Relaxed point defects in Mo2P2O11 (Pnma)

Each is one defect in a periodic cell, named by the atoms that it adds and removes. Nearby atoms may have rearranged, and its site needn't be the most stable one. Unless it was free, the lattice is the bulk crystal's, which may come from another functional.

O in place of one P atom (Mo16O89P15, charge +3), loosely relaxed in r2SCAN:
120
Lattice="0 6.315 -10.6208 0 -6.315 -10.6208 -12.6814 0 0" pbc="T T T"
O -0.532 -0.372 -18.769
O -6.721 -0.354 -18.384
Mo -6.335 1.613 -18.285
P -0.45 -1.593 -17.874
O -11.297 1.559 -17.859
O -8.405 1.6 -17.472
O -11.633 -1.575 -17.359
O -1.206 1.539 -16.951
O -4.204 -1.57 -16.945
O -1.394 -1.592 -16.709
O -5.768 1.637 -16.719
O -9.9 -2.85 -16.188
O -9.81 -0.385 -16.243
Mo -9.537 1.572 -16.163
P -10.749 -1.559 -16.068
P -2.028 1.564 -15.728
Mo -3.198 -1.591 -15.63
O -2.936 2.78 -15.577
O -2.895 0.328 -15.505
O -6.92 -1.651 -15.102
O -11.365 1.573 -15.121
O -11.577 -1.595 -14.848
O -8.562 1.552 -14.826
O -1.107 1.621 -14.443
O -4.336 -1.606 -14.299
P -12.297 1.585 -13.952
O -1.454 -1.586 -13.876
Mo -6.322 -1.629 -13.551
O -6.01 0.336 -13.505
O -6.005 -3.547 -13.425
O -6.226 2.767 -13.263
O -12.181 0.351 -13.071
O -12.15 2.812 -13.063
Mo -0.004 -1.546 -12.959
Mo -0.034 4.693 -12.953
O -12.199 -3.491 -12.946
O -7.794 -1.586 -12.57
P -5.694 1.512 -12.619
P -6.059 -4.764 -12.51
O -7.841 4.841 -12.513
O -10.534 -1.572 -12.257
O -10.594 4.799 -12.196
O -4.303 1.631 -12.095
O -7.557 -4.779 -11.972
O -8.927 0.575 -11.753
O -8.919 2.713 -11.759
O -2.236 -4.725 -11.669
O -5.182 -1.556 -11.698
O -1.586 1.615 -11.552
O -5.2 4.683 -11.649
O -5.091 -4.742 -11.383
O -0.529 -1.515 -11.38
O -0.573 4.653 -11.379
O -6.633 1.091 -11.302
Mo -9.304 -1.599 -11.053
O -9.276 1.634 -11.097
Mo -9.347 4.797 -11.012
O -9.321 -3.5 -10.794
O -9.366 -5.926 -10.729
P -8.415 -4.729 -10.646
P -4.297 -1.516 -10.511
O -3.362 -0.311 -10.471
Mo -2.877 1.586 -10.534
P -4.306 4.682 -10.466
O -3.385 3.471 -10.377
Mo -3.221 -4.732 -10.334
O -3.508 -2.784 -10.258
O -6.574 2.076 -10.264
O -3.497 5.946 -10.276
O -7.523 -1.627 -9.952
O -7.552 4.861 -9.901
O -12.144 -4.756 -9.744
O -10.09 -0.945 -9.737
O -12.104 1.557 -9.665
O -10.111 4.114 -9.698
O -7.535 -4.709 -9.472
O -5.688 1.612 -9.263
O -5.167 -1.326 -9.182
O -5.185 4.563 -9.138
O -2.112 -4.747 -9.025
O -2.135 1.55 -8.972
P -6.654 -1.545 -8.737
P -6.674 4.775 -8.694
O -4.911 -4.726 -8.619
Mo -0.054 -4.76 -8.188
O -0.538 -2.84 -8.132
O -0.499 -0.37 -8.117
Mo -0.052 1.548 -8.126
O -0.526 3.465 -8.102
O -6.975 -0.282 -7.911
O -6.979 3.496 -7.878
O -6.709 -2.74 -7.816
Mo -6.805 1.606 -7.541
P -0.465 -1.614 -7.242
O -11.317 1.567 -7.116
O -8.478 1.584 -6.857
O -11.654 -1.643 -6.706
O -4.247 -1.53 -6.263
O -1.221 1.504 -6.283
O -5.722 1.576 -6.301
O -1.431 -1.597 -6.1
O -9.814 -2.786 -5.576
O -9.908 -0.327 -5.594
P -10.757 -1.614 -5.427
Mo -9.748 1.567 -5.403
P -2.05 1.557 -5.063
Mo -3.225 -1.609 -4.962
O -2.946 2.781 -4.944
O -2.899 0.318 -4.799
O -6.93 -1.615 -4.41
O -11.368 1.554 -4.323
O -11.571 -1.54 -4.199
O -8.643 1.557 -4.174
O -1.122 1.673 -3.785
O -4.357 -1.676 -3.628
O -1.475 -1.651 -3.265
P -12.38 1.589 -3.169
Mo -6.359 -1.588 -2.85
O -5.969 0.329 -2.794
O -12.31 0.335 -2.338

O in place of one P atom (Mo16O89P15, charge -1), loosely relaxed in r2SCAN:
120
Lattice="0 6.315 -10.6208 0 -6.315 -10.6208 -12.6814 0 0" pbc="T T T"
O -0.504 -0.362 -18.757
O -6.836 -0.451 -18.519
Mo -6.393 1.488 -18.382
P -0.447 -1.582 -17.852
O -11.29 1.56 -17.882
O -8.46 1.541 -17.576
O -11.637 -1.617 -17.338
O -1.189 1.556 -16.989
O -4.181 -1.596 -16.865
O -5.869 1.414 -16.798
O -1.394 -1.557 -16.695
O -9.814 -2.83 -16.24
O -9.84 -0.377 -16.246
Mo -9.531 1.567 -16.208
P -10.712 -1.608 -16.062
P -2 1.621 -15.753
O -2.903 2.834 -15.639
Mo -3.197 -1.533 -15.525
O -2.875 0.394 -15.521
O -2.909 -3.472 -15.363
O -11.313 1.594 -15.094
O -6.918 -1.47 -15.014
O -8.488 1.554 -14.922
O -11.532 -1.63 -14.834
O -1.063 1.67 -14.488
O -4.33 -1.415 -14.219
O -1.448 -1.512 -13.924
P -12.266 1.622 -13.936
O -5.843 -3.459 -13.451
Mo -6.423 -1.57 -13.423
O -6.083 2.828 -13.417
O -12.197 0.358 -13.091
O -6.439 0.39 -13.087
O -12.323 -3.481 -12.973
Mo -0.009 -1.54 -12.959
O -12.14 2.818 -13.026
Mo -12.661 4.751 -12.929
O -7.813 4.986 -12.79
P -5.981 -4.711 -12.594
O -7.882 -1.865 -12.566
P -5.949 1.671 -12.448
O -10.869 5.067 -12.332
O -10.663 -1.614 -12.193
O -7.472 -4.735 -12.097
O -4.556 1.491 -11.899
O -2.283 -4.745 -11.7
O -1.822 1.539 -11.725
O -9.287 3.044 -11.695
O -5.237 4.753 -11.714
O -5.245 -1.562 -11.62
O -5.06 -4.728 -11.411
O -0.598 -1.494 -11.399
O -0.704 4.715 -11.428
O -8.996 0.215 -11.318
O -6.879 2.176 -11.238
Mo -9.564 4.584 -11.076
O -9.249 -5.984 -10.897
O -9.259 -3.551 -10.865
Mo -9.503 -1.64 -10.903
P -8.372 -4.796 -10.772
Mo -3.008 1.56 -10.571
O -3.437 3.474 -10.47
P -4.375 4.675 -10.517
P -4.349 -1.55 -10.44
O -3.403 -0.361 -10.378
Mo -3.247 -4.763 -10.347
O -3.545 5.924 -10.255
O -3.53 -2.812 -10.248
O -8.6 0.959 -10.195
O -7.218 1.08 -10.216
O -7.683 4.691 -9.995
O -12.151 -4.758 -9.777
O -7.648 -1.658 -9.79
O -10.449 4.287 -9.671
O -7.458 -4.733 -9.596
O -12.032 1.578 -9.571
O -10.411 -1.393 -9.526
O -5.278 4.506 -9.229
O -5.221 -1.434 -9.126
O -2.081 1.585 -9.121
O -2.107 -4.756 -9.05
P -6.803 4.641 -8.806
O -4.917 -4.809 -8.655
O -5.106 1.552 -8.703
P -6.716 -1.604 -8.629
Mo -0.046 -4.753 -8.211
O -0.476 -2.824 -8.146
O -0.528 -0.368 -8.148
Mo -0.136 1.567 -8.101
O -0.572 3.497 -8.098
O -7.028 3.391 -7.945
O -6.917 -0.36 -7.756
O -6.717 -2.842 -7.75
Mo -6.436 1.549 -7.628
P -0.357 -1.59 -7.262
O -8.521 1.548 -7
O -11.544 1.558 -6.928
O -11.517 -1.546 -6.825
O -1.73 1.541 -6.576
O -3.865 -1.189 -6.193
O -1.219 -1.597 -6.052
O -5.756 1.641 -6.114
O -9.79 -2.806 -5.648
O -9.765 -0.357 -5.591
P -10.681 -1.578 -5.478
Mo -9.462 1.563 -5.515
P -1.996 1.671 -5.122
Mo -2.975 -1.508 -4.811
O -6.759 -1.542 -4.592
O -2.524 0.412 -4.452
O -8.243 1.597 -4.395
O -0.619 2.043 -4.446
O -11.564 -1.574 -4.307
O -10.931 1.561 -4.042
O -4.202 -1.601 -3.596
O -1.395 -1.782 -3.388
P -12.253 1.667 -3.332
Mo -6.32 -1.503 -2.98
O -5.805 0.411 -2.895
O -0.023 0.417 -2.635

O in place of one P atom (Mo16O89P15, charge -3), loosely relaxed in r2SCAN:
120
Lattice="0 6.315 -10.6208 0 -6.315 -10.6208 -12.6814 0 0" pbc="T T T"
O -0.439 -0.361 -18.771
O -6.85 -0.358 -18.309
Mo -6.402 1.585 -18.254
P -0.392 -1.59 -17.883
O -11.245 1.554 -17.827
O -8.385 1.612 -17.664
O -11.585 -1.669 -17.36
O -4.057 -1.666 -16.969
O -1.192 1.605 -17.046
O -1.333 -1.589 -16.747
O -5.808 1.6 -16.695
O -9.81 -0.334 -16.309
Mo -9.536 1.629 -16.275
O -9.841 -2.776 -16.062
P -10.727 -1.522 -16.027
O -2.957 2.832 -15.829
O -2.941 0.377 -15.74
P -1.954 1.601 -15.721
Mo -3.13 -1.52 -15.566
O -11.146 1.975 -15.208
O -6.982 -1.592 -15.103
O -8.519 1.69 -14.961
O -11.584 -1.396 -14.845
O -1.19 1.661 -14.487
O -4.366 -1.565 -14.309
O -1.634 -1.613 -14.142
O -10.852 2.214 -13.795
Mo -6.333 -1.602 -13.566
O -5.933 -3.538 -13.486
O -5.901 0.329 -13.46
O -5.828 2.775 -13.473
Mo -12.539 4.651 -13.299
O -12.067 -3.541 -13.238
O -11.921 2.8 -13.171
Mo -0.214 -1.554 -12.983
O -12.564 0.068 -12.702
P -5.974 -4.766 -12.596
O -7.751 -1.583 -12.557
P -5.951 1.559 -12.579
O -7.673 4.729 -12.582
O -7.467 -4.84 -12.094
O -10.692 -1.619 -12.09
O -10.602 4.773 -12.068
O -7.427 1.6 -12.04
O -0.658 4.527 -11.829
O -5.21 -1.642 -11.652
O -2.267 -4.663 -11.633
O -2.153 1.668 -11.631
O -5.161 4.675 -11.625
O -0.888 -2.033 -11.499
O -5.044 -4.737 -11.43
O -4.993 1.547 -11.429
O -9.19 -3.523 -10.963
O -9.221 0.353 -10.945
O -9.211 2.801 -10.91
O -9.214 -5.962 -10.828
P -8.315 -4.742 -10.761
Mo -9.53 -1.591 -10.848
P -8.338 1.57 -10.751
Mo -9.504 4.735 -10.768
P -4.382 -1.561 -10.435
O -3.418 -0.387 -10.391
P -4.331 4.723 -10.406
Mo -3.231 -4.731 -10.285
Mo -3.168 1.554 -10.335
O -3.43 5.937 -10.294
O -3.493 3.478 -10.159
O -3.608 -2.822 -10.1
O -12.157 1.642 -9.804
O -12.148 -4.798 -9.72
O -7.685 -1.577 -9.747
O -7.653 4.717 -9.741
O -7.418 -4.701 -9.594
O -10.452 -1.606 -9.46
O -7.499 1.563 -9.534
O -10.482 4.701 -9.423
O -5.275 -1.306 -9.159
O -5.236 4.822 -9.122
O -2.094 -4.739 -8.998
O -2.076 1.475 -8.992
O -4.957 -4.826 -8.611
P -6.734 -1.523 -8.602
O -4.963 1.519 -8.584
P -6.706 4.75 -8.582
O -0.344 -2.79 -8.251
Mo 0.001 1.632 -8.219
O -0.537 3.52 -8.189
Mo -0.024 -4.742 -8.141
O -0.131 -0.336 -8.125
O -6.686 -2.776 -7.759
O -6.918 -0.331 -7.674
O -6.758 3.508 -7.715
Mo -6.394 1.573 -7.62
P -0.447 -1.591 -7.324
O -11.217 1.83 -7.328
O -8.44 1.707 -6.89
O -1.747 -1.509 -6.607
O -1.151 1.549 -6.376
O -11.984 -1.791 -6.276
O -4.46 -1.522 -6.254
O -10.009 -0.279 -6.125
O -5.81 1.556 -6.058
O -9.676 -2.69 -6.035
P -10.592 -1.576 -5.561
Mo -9.643 1.599 -5.63
P -2.031 1.56 -5.168
Mo -3.243 -1.625 -5.122
O -2.905 0.32 -5.038
O -2.915 2.766 -5.009
O -11.452 1.45 -4.667
O -6.828 -1.606 -4.486
O -8.726 1.317 -4.267
O -10.882 -1.526 -4.103
O -1.125 -1.621 -3.87
O -1.129 1.525 -3.87
O -4.179 -1.615 -3.628
P -12.296 1.541 -3.407
Mo -6.24 -1.602 -2.923
O -5.815 0.329 -2.86
O -12.164 0.285 -2.553

O in place of one P atom (Mo16O89P15, charge +2, atomic moments summing to 0.9 μB), loosely relaxed in r2SCAN:
120
Lattice="0 6.315 -10.6208 0 -6.315 -10.6208 -12.6814 0 0" pbc="T T T"
O -0.532 -0.375 -18.789
O -6.722 -0.332 -18.383
Mo -6.358 1.636 -18.331
P -0.447 -1.592 -17.887
O -11.301 1.558 -17.871
O -8.423 1.602 -17.502
O -11.631 -1.572 -17.371
O -1.198 1.534 -16.965
O -4.212 -1.583 -16.936
O -5.791 1.678 -16.764
O -1.392 -1.594 -16.727
O -9.81 -0.384 -16.253
O -9.893 -2.845 -16.216
Mo -9.532 1.572 -16.175
P -10.745 -1.561 -16.08
P -2.02 1.559 -15.741
Mo -3.199 -1.594 -15.625
O -2.927 2.774 -15.593
O -2.889 0.327 -15.52
O -6.903 -1.607 -15.106
O -11.352 1.568 -15.113
O -11.572 -1.598 -14.86
O -8.536 1.555 -14.854
O -1.101 1.616 -14.457
O -4.317 -1.59 -14.292
P -12.294 1.577 -13.951
O -1.45 -1.604 -13.91
O -5.972 -3.544 -13.457
Mo -6.347 -1.622 -13.537
O -6.035 0.335 -13.415
O -6.235 2.766 -13.186
O -12.201 0.338 -13.075
O -12.16 2.803 -13.062
O -12.203 -3.502 -12.971
Mo -0.011 -1.564 -12.967
Mo -0.018 4.693 -12.953
O -7.822 -1.631 -12.597
P -6.038 -4.765 -12.545
P -5.71 1.512 -12.525
O -7.844 4.866 -12.527
O -10.601 -1.603 -12.25
O -10.624 4.761 -12.171
O -4.284 1.645 -12.085
O -7.527 -4.779 -12.008
O -2.232 -4.698 -11.674
O -5.191 -1.579 -11.696
O -9.052 0.531 -11.664
O -5.194 4.712 -11.642
O -1.595 1.617 -11.534
O -8.844 2.714 -11.55
O -5.064 -4.738 -11.416
O -0.573 -1.536 -11.4
O -0.59 4.664 -11.39
O -6.584 1.107 -11.19
Mo -9.376 -1.538 -11.044
Mo -9.377 4.686 -10.987
O -9.29 -3.491 -10.853
O -9.343 1.604 -10.904
O -9.318 -5.97 -10.792
P -8.418 -4.742 -10.696
P -4.313 -1.512 -10.506
O -3.38 -0.308 -10.466
Mo -2.896 1.596 -10.526
P -4.301 4.702 -10.462
O -3.381 3.491 -10.369
Mo -3.224 -4.718 -10.343
O -3.479 5.96 -10.276
O -3.513 -2.772 -10.241
O -6.464 2.115 -10.166
O -7.578 -1.577 -9.957
O -7.573 4.823 -9.861
O -12.146 -4.756 -9.767
O -10.216 -1.04 -9.695
O -12.129 1.549 -9.68
O -10.199 4.155 -9.636
O -7.537 -4.712 -9.509
O -5.201 -1.319 -9.194
O -5.541 1.635 -9.163
O -5.177 4.603 -9.134
O -2.112 -4.737 -9.03
O -2.156 1.554 -8.959
P -6.696 -1.518 -8.756
O -4.921 -4.705 -8.653
P -6.67 4.785 -8.679
Mo -0.054 -4.761 -8.208
O -0.534 -2.838 -8.146
O -0.506 -0.373 -8.127
Mo -0.064 1.547 -8.136
O -0.519 3.467 -8.117
O -6.995 -0.259 -7.919
O -6.748 -2.72 -7.842
O -6.915 3.519 -7.819
Mo -6.742 1.623 -7.557
P -0.461 -1.615 -7.251
O -11.32 1.562 -7.139
O -8.466 1.602 -6.892
O -11.651 -1.639 -6.717
O -4.255 -1.536 -6.257
O -5.702 1.544 -6.284
O -1.227 1.505 -6.299
O -1.425 -1.601 -6.109
O -9.81 -2.787 -5.593
O -9.893 -0.33 -5.625
Mo -9.709 1.569 -5.456
P -10.746 -1.609 -5.44
P -2.048 1.552 -5.072
Mo -3.223 -1.616 -4.962
O -2.94 2.776 -4.943
O -2.899 0.315 -4.811
O -6.913 -1.657 -4.405
O -11.348 1.553 -4.352
O -11.553 -1.541 -4.209
O -8.621 1.556 -4.213
O -1.108 1.652 -3.807
O -4.329 -1.693 -3.621
O -1.453 -1.647 -3.283
P -12.356 1.579 -3.203
Mo -6.372 -1.599 -2.831
O -5.934 0.323 -2.821
O -12.29 0.331 -2.361

O in place of one P atom (Mo16O89P15, charge -2, atomic moments summing to 0.9 μB), loosely relaxed in r2SCAN:
120
Lattice="0 6.315 -10.6208 0 -6.315 -10.6208 -12.6814 0 0" pbc="T T T"
O -0.45 -0.354 -18.779
O -6.808 -0.348 -18.328
Mo -6.314 1.578 -18.304
P -0.406 -1.579 -17.881
O -11.254 1.522 -17.782
O -8.393 1.563 -17.67
O -11.596 -1.638 -17.349
O -1.21 1.612 -17.055
O -4.065 -1.656 -16.949
O -1.345 -1.575 -16.745
O -5.785 1.59 -16.723
Mo -9.536 1.629 -16.369
O -9.889 -0.28 -16.222
O -9.827 -2.743 -16.088
P -10.762 -1.53 -16.006
O -2.979 2.844 -15.86
O -2.932 0.391 -15.71
P -1.965 1.624 -15.724
Mo -3.133 -1.513 -15.549
O -11.306 2.066 -15.156
O -6.992 -1.584 -15.101
O -8.576 1.758 -15.012
O -11.612 -1.457 -14.819
O -1.184 1.736 -14.498
O -4.368 -1.557 -14.299
O -1.648 -1.621 -14.11
O -11.034 2.018 -13.829
Mo -6.348 -1.598 -13.561
O -5.932 -3.535 -13.493
O -5.923 0.334 -13.457
O -5.833 2.781 -13.478
Mo -12.511 4.688 -13.29
O -12.126 -3.55 -13.195
O -11.872 2.74 -13.081
Mo -0.242 -1.56 -12.948
O -12.553 0.068 -12.72
P -5.965 -4.763 -12.605
O -7.769 -1.596 -12.559
P -5.953 1.566 -12.579
O -7.682 4.721 -12.557
O -7.447 -4.823 -12.07
O -10.7 -1.641 -12.059
O -10.598 4.773 -12.051
O -7.427 1.624 -12.028
O -0.632 4.465 -11.84
O -2.212 -4.69 -11.701
O -5.226 -1.632 -11.652
O -2.14 1.651 -11.657
O -5.146 4.69 -11.647
O -5.009 -4.745 -11.457
O -0.919 -2.01 -11.464
O -4.985 1.555 -11.436
O -9.179 -3.533 -10.916
O -9.21 0.347 -10.944
O -9.22 2.795 -10.884
O -9.184 -5.973 -10.807
Mo -9.521 -1.594 -10.832
Mo -9.486 4.727 -10.752
P -8.294 -4.746 -10.741
P -8.334 1.568 -10.739
P -4.37 -1.57 -10.454
Mo -3.179 -4.73 -10.354
O -3.424 -0.384 -10.389
Mo -3.15 1.554 -10.358
P -4.307 4.729 -10.433
O -3.405 5.945 -10.319
O -3.564 -2.829 -10.181
O -3.468 3.485 -10.192
O -7.661 -1.585 -9.756
O -12.123 1.665 -9.795
O -12.106 -4.792 -9.692
O -7.639 4.699 -9.732
O -7.386 -4.715 -9.576
O -7.494 1.559 -9.523
O -10.429 -1.595 -9.436
O -10.469 4.71 -9.409
O -2.042 -4.717 -9.061
O -5.243 -1.385 -9.149
O -5.21 4.822 -9.143
O -2.057 1.488 -9.015
O -4.863 -4.81 -8.617
P -6.714 -1.544 -8.609
O -4.936 1.512 -8.594
P -6.674 4.741 -8.589
O -0.277 -2.784 -8.206
Mo -12.674 1.641 -8.222
O -0.528 3.528 -8.185
Mo -0.027 -4.744 -8.131
O -0.142 -0.327 -8.14
O -6.708 -2.806 -7.763
O -6.887 -0.349 -7.684
O -6.723 3.509 -7.711
Mo -6.367 1.563 -7.635
P -0.466 -1.565 -7.321
O -11.222 1.818 -7.298
O -8.43 1.701 -6.887
O -1.795 -1.508 -6.656
O -1.164 1.548 -6.393
O -4.537 -1.521 -6.301
O -12.063 -1.681 -6.186
O -9.805 -2.733 -6.072
O -9.985 -0.293 -6.072
O -5.793 1.542 -6.069
Mo -9.626 1.621 -5.63
P -10.632 -1.563 -5.544
Mo -3.312 -1.617 -5.185
P -2.042 1.557 -5.185
O -2.92 0.315 -5.067
O -2.909 2.768 -4.995
O -11.426 1.473 -4.624
O -6.887 -1.613 -4.471
O -8.701 1.369 -4.27
O -10.857 -1.577 -4.066
O -1.127 1.475 -3.892
O -1.085 -1.608 -3.835
O -4.206 -1.607 -3.674
P -12.313 1.554 -3.401
Mo -6.264 -1.604 -2.922
O -5.839 0.328 -2.871
O -12.17 0.285 -2.54

O in place of one Mo atom (Mo15O89P16, charge +2), loosely relaxed in r2SCAN:
120
Lattice="0 6.315 -10.6208 0 -6.315 -10.6208 -12.6814 0 0" pbc="T T T"
O -0.518 -0.365 -18.907
O -6.81 -0.364 -18.438
Mo -6.33 1.537 -18.419
O -11.203 1.487 -18.281
P -0.348 -1.542 -17.969
O -11.562 -1.293 -17.366
O -8.666 1.442 -17.171
O -4.148 -1.539 -17.031
O -1.02 1.584 -17.011
O -1.314 -1.594 -16.835
O -6.007 1.539 -16.768
O -9.302 -0.667 -16.627
O -9.538 0.843 -16.588
O -9.956 -2.897 -16.347
P -10.614 -1.565 -16.168
P -1.9 1.587 -15.819
Mo -3.131 -1.561 -15.725
O -2.794 0.374 -15.666
O -2.75 2.822 -15.587
O -6.886 -1.606 -15.142
O -11.184 -1.188 -14.873
O -11.258 1.814 -14.862
O -0.977 1.515 -14.521
O -10.138 2.731 -14.528
O -4.205 -1.562 -14.375
O -1.235 -1.478 -14.087
P -12.37 1.704 -13.702
Mo -6.308 -1.582 -13.572
O -5.858 -3.514 -13.498
O -5.87 0.343 -13.54
O -5.903 2.795 -13.527
O -12.091 -3.391 -13.27
Mo -12.58 -1.517 -13.004
O -12.165 0.45 -12.904
O -12.398 2.936 -12.868
Mo -0.085 4.925 -12.821
P -5.967 -4.735 -12.608
O -7.737 -1.586 -12.616
P -5.939 1.563 -12.633
O -7.806 4.697 -12.616
O -10.602 -1.565 -12.161
O -7.422 1.538 -12.083
O -10.68 4.754 -12.142
O -7.414 -4.658 -11.994
O -2.081 -4.779 -11.754
O -5.182 -1.541 -11.713
O -2.171 1.485 -11.709
O -5.205 4.685 -11.718
O -4.983 -4.753 -11.472
O -0.62 -1.632 -11.515
O -4.967 1.563 -11.502
O -0.658 4.955 -11.261
O -9.206 -5.982 -10.966
O -9.214 2.782 -10.98
O -9.261 -3.527 -10.883
O -9.203 0.34 -10.925
Mo -9.5 4.707 -10.873
P -8.368 -4.742 -10.753
Mo -9.505 -1.577 -10.818
P -8.314 1.566 -10.787
Mo -3.152 -4.763 -10.491
P -4.341 -1.613 -10.5
P -4.339 4.7 -10.521
O -3.426 -2.825 -10.432
Mo -3.145 1.548 -10.366
O -3.471 5.943 -10.384
O -3.437 3.487 -10.347
O -3.504 -0.374 -10.222
O -12.318 -4.681 -10.011
O -7.686 -1.606 -9.803
O -12.063 1.527 -9.785
O -7.665 4.699 -9.828
O -7.479 1.583 -9.568
O -7.57 -4.769 -9.487
O -10.502 -1.561 -9.495
O -10.441 4.715 -9.505
O -5.252 -1.778 -9.217
O -5.226 4.708 -9.21
O -2.146 -4.747 -9.079
O -2.014 1.562 -9.058
P -6.714 -1.638 -8.662
O -4.881 1.587 -8.682
P -6.706 4.693 -8.682
O -4.838 -4.743 -8.591
Mo -0.067 -4.751 -8.393
O -0.478 -2.827 -8.198
Mo -12.62 1.542 -8.215
O -0.255 3.495 -8.15
O -0.286 -0.394 -8.097
O -6.881 -2.875 -7.775
O -6.734 -0.391 -7.803
O -6.796 3.481 -7.772
Mo -6.315 1.554 -7.732
P -0.332 -1.651 -7.255
O -11.173 1.502 -7.272
O -8.403 1.493 -6.889
O -11.549 -1.871 -6.628
O -4.129 -1.629 -6.412
O -1.116 1.583 -6.398
O -5.75 1.552 -6.168
O -1.301 -1.582 -6.123
O -9.803 -0.487 -5.624
Mo -9.543 1.478 -5.6
P -10.802 -1.567 -5.29
P -1.973 1.586 -5.192
O -9.857 -2.893 -5.101
Mo -3.149 -1.569 -5.076
O -2.866 0.365 -5.034
O -2.841 2.821 -5.026
O -6.929 -1.577 -4.507
O -11.344 1.44 -4.521
O -8.564 1.574 -4.263
O -11.694 -1.432 -4.142
O -1.081 1.585 -3.883
O -4.28 -1.581 -3.776
P -12.281 1.603 -3.369
O -1.497 -1.42 -3.176
Mo -6.362 -1.601 -2.939
O -5.939 0.336 -2.849
O -12.213 0.484 -2.337

O in place of one Mo atom (Mo15O89P16, charge +4), loosely relaxed in r2SCAN:
120
Lattice="0 6.315 -10.6208 0 -6.315 -10.6208 -12.6814 0 0" pbc="T T T"
O -0.875 -0.618 -19.042
O -6.744 -0.337 -18.374
O -10.359 1.552 -18.282
P -0.429 -1.669 -18.084
Mo -6.676 1.567 -18.149
O -11.693 -1.243 -17.48
O -4.189 -1.47 -17.122
O -5.406 1.588 -17.089
O -8.111 1.565 -17.007
O -1.365 -1.735 -16.896
O -0.835 2.23 -16.931
P -10.789 -1.588 -16.229
O -9.806 -0.372 -16.215
O -2.637 0.504 -16.131
Mo -3.146 -1.458 -15.841
Mo -9.573 1.486 -15.833
P -1.98 1.812 -15.844
O -2.921 2.941 -15.613
O -6.92 -1.472 -15.223
O -11.397 1.53 -15.126
O -11.564 -1.614 -14.972
O -1.098 1.582 -14.583
O -4.212 -1.315 -14.492
O -8.768 1.423 -14.401
O -1.393 -1.546 -14.05
P -12.339 1.577 -13.919
O -5.918 -3.471 -13.682
Mo -6.353 -1.511 -13.658
O -5.963 0.392 -13.489
O -5.861 2.813 -13.517
O -12.168 -3.506 -13.089
Mo -12.665 -1.609 -13.051
O -12.231 0.336 -13.087
O -12.216 2.804 -13.069
Mo -0.017 4.754 -12.911
P -5.822 -4.68 -12.793
O -7.773 -1.539 -12.701
P -5.975 1.613 -12.587
O -7.833 4.543 -12.608
O -10.596 -1.573 -12.259
O -4.37 -4.771 -12.222
O -10.587 4.8 -12.175
O -7.413 1.709 -11.977
O -5.189 -1.625 -11.789
O -2.098 1.566 -11.687
O -5.272 4.74 -11.682
O -6.726 -4.474 -11.533
O -0.612 -1.611 -11.509
O -4.95 1.567 -11.498
O -0.467 4.695 -11.308
O -8.996 -3.51 -11.16
O -1.687 -4.765 -11.046
Mo -9.456 -1.59 -10.961
O -9.2 0.358 -10.962
Mo -9.386 4.809 -10.938
P -8.124 -4.691 -10.781
O -9.27 2.838 -10.831
P -8.368 1.613 -10.721
Mo -3.28 -4.774 -10.647
P -4.348 -1.593 -10.576
O -3.469 -2.872 -10.502
P -4.367 4.698 -10.519
O -3.472 5.969 -10.498
O -3.446 -0.398 -10.395
Mo -3.159 1.556 -10.417
O -3.451 3.505 -10.367
O -7.633 -1.606 -9.835
O -7.582 4.731 -9.796
O -12.209 1.16 -9.73
O -10.429 -1.73 -9.626
O -10.29 5.126 -9.58
O -7.542 1.566 -9.491
O -11.57 -4.668 -9.449
O -7.731 -4.756 -9.335
O -5.196 -1.669 -9.252
O -5.161 4.782 -9.163
O -5.074 -4.778 -9.089
O -2.117 1.508 -9.031
O -3.766 -4.765 -8.691
P -6.676 -1.596 -8.698
O -4.934 1.563 -8.685
P -6.654 4.717 -8.638
O -11.534 -4.727 -8.208
Mo -0.117 1.312 -8.184
O -0.214 3.283 -8.115
O -0.668 -0.706 -8.036
O -6.743 -2.85 -7.801
O -6.739 -0.397 -7.786
Mo -6.35 1.555 -7.704
O -6.74 3.51 -7.734
O -1.175 -3.108 -7.378
O -11.369 1.208 -7.228
P -0.559 -1.668 -6.891
O -8.44 1.504 -6.893
O -11.727 -1.948 -6.61
O -1.325 1.502 -6.374
O -4.134 -1.415 -6.316
O -5.765 1.531 -6.141
O -10.03 3.457 -5.94
O -9.893 -0.474 -5.713
Mo -9.643 1.514 -5.657
O -1.283 -1.297 -5.642
O -9.801 -2.926 -5.448
P -10.723 -1.686 -5.374
P -2.092 1.673 -5.12
O -2.949 2.927 -5.023
Mo -3.238 -1.389 -4.924
O -3.03 0.512 -4.775
O -7.026 -1.65 -4.523
O -11.432 1.506 -4.528
O -8.728 1.615 -4.279
O -11.529 -1.615 -4.142
O -1.156 1.74 -3.858
O -4.395 -1.493 -3.645
P -12.348 1.586 -3.354
O -1.532 -1.602 -3.101
Mo -6.428 -1.63 -2.97
O -6.181 0.36 -2.872
O -12.337 0.361 -2.452
O -8.761 0.356 -0.691
